Relaxed structures: P-4m2 AlInP2(112) [zincblende (110)] on I4/mmm Sr4P2O(001)

3 cells of AlInP2(112) on 6 of Sr4P2O(001), with [20-1] along [010]; the film is strained by +3.8% and −2.3% in the plane and −0.5% along its normal. The learned potential PET-MAD placed the film on the substrate, for up to three pairs of terminations. DFT then relaxed up to 6 Å on each side of the interface, with the rest of the substrate held and the rest of the film rigid, and the same atoms of each slab alone.

The strained slab of P-4m2 AlInP2(112) [zincblende (110)] alone (27 Al, 27 In and 54 P atoms), relaxed in r2SCAN+rVV10:
108
Lattice="9.592 0 0 0 14.3879 0 0 0 30.24" pbc="T T F"
P 4.647 4.352 6.871
P 7.844 9.148 6.871
P 1.449 13.944 6.871
P 7.555 1.93 7.05
P 1.16 6.726 7.05
P 4.358 11.523 7.05
In 6.791 11.317 7.55
In 0.397 1.725 7.55
Al 6.813 4.066 7.626
In 3.594 6.521 7.55
Al 0.418 8.862 7.626
Al 3.615 13.659 7.625
In 3.831 3.24 9.031
In 7.028 8.036 9.031
In 0.633 12.832 9.031
P 4.648 0.804 9.067
Al 7.007 0.846 9.085
Al 0.612 5.641 9.084
P 7.845 5.6 9.067
P 1.45 10.396 9.067
Al 3.81 10.437 9.084
P 1.317 3.333 9.248
P 4.515 8.129 9.248
P 7.712 12.925 9.248
P 7.838 1.994 11.04
P 1.443 6.79 11.04
P 4.64 11.586 11.04
Al 0.615 2.035 11.153
In 7.006 4.42 11.173
P 4.484 4.501 11.193
Al 3.812 6.831 11.153
In 0.611 9.216 11.173
P 7.681 9.297 11.193
Al 7.01 11.627 11.153
In 3.808 14.012 11.173
P 1.287 14.092 11.192
P 1.447 3.209 13.047
P 4.644 8.005 13.047
P 7.841 12.801 13.047
In 7.016 0.838 13.143
Al 3.806 3.262 13.122
In 0.621 5.633 13.143
Al 7.003 8.057 13.122
In 3.819 10.43 13.143
Al 0.609 12.854 13.122
P 4.499 0.943 13.218
P 7.697 5.739 13.218
P 1.302 10.535 13.218
P 4.635 4.414 15.041
P 7.832 9.21 15.041
P 1.438 14.006 15.041
In 0.613 2.043 15.137
Al 6.995 4.467 15.117
In 3.81 6.839 15.137
Al 0.6 9.263 15.117
In 7.007 11.635 15.137
Al 3.797 14.059 15.117
P 7.688 2.149 15.213
P 1.293 6.945 15.213
P 4.49 11.741 15.213
P 4.626 0.824 17.035
P 7.823 5.62 17.035
P 1.429 10.416 17.035
Al 6.986 0.877 17.111
In 3.801 3.249 17.132
Al 0.591 5.673 17.111
In 6.998 8.045 17.132
Al 3.788 10.469 17.111
In 0.604 12.841 17.132
P 1.284 3.354 17.207
P 4.481 8.15 17.207
P 7.679 12.946 17.207
P 7.798 1.996 19.053
Al 0.574 2.067 19.078
In 6.997 4.427 19.096
P 1.403 6.792 19.053
Al 3.771 6.863 19.078
In 0.602 9.223 19.096
P 4.601 11.588 19.053
Al 6.969 11.659 19.078
In 3.799 14.019 19.096
P 4.475 4.538 19.217
P 7.672 9.335 19.217
P 1.278 14.13 19.217
P 1.419 3.246 20.992
P 4.616 8.042 20.992
P 7.814 12.838 20.992
P 4.458 0.949 21.196
In 6.97 0.869 21.218
Al 3.773 3.272 21.153
In 0.576 5.665 21.218
P 7.655 5.745 21.196
Al 6.97 8.068 21.153
P 1.26 10.541 21.196
In 3.773 10.461 21.218
Al 0.575 12.864 21.153
Al 6.718 4.143 22.636
Al 0.324 8.938 22.636
Al 3.521 13.735 22.636
In 0.407 1.711 22.682
In 3.604 6.507 22.682
In 6.801 11.303 22.682
P 4.48 4.224 23.207
P 7.678 9.02 23.207
P 1.283 13.816 23.207
P 7.639 2.129 23.355
P 1.245 6.925 23.355
P 4.442 11.721 23.355
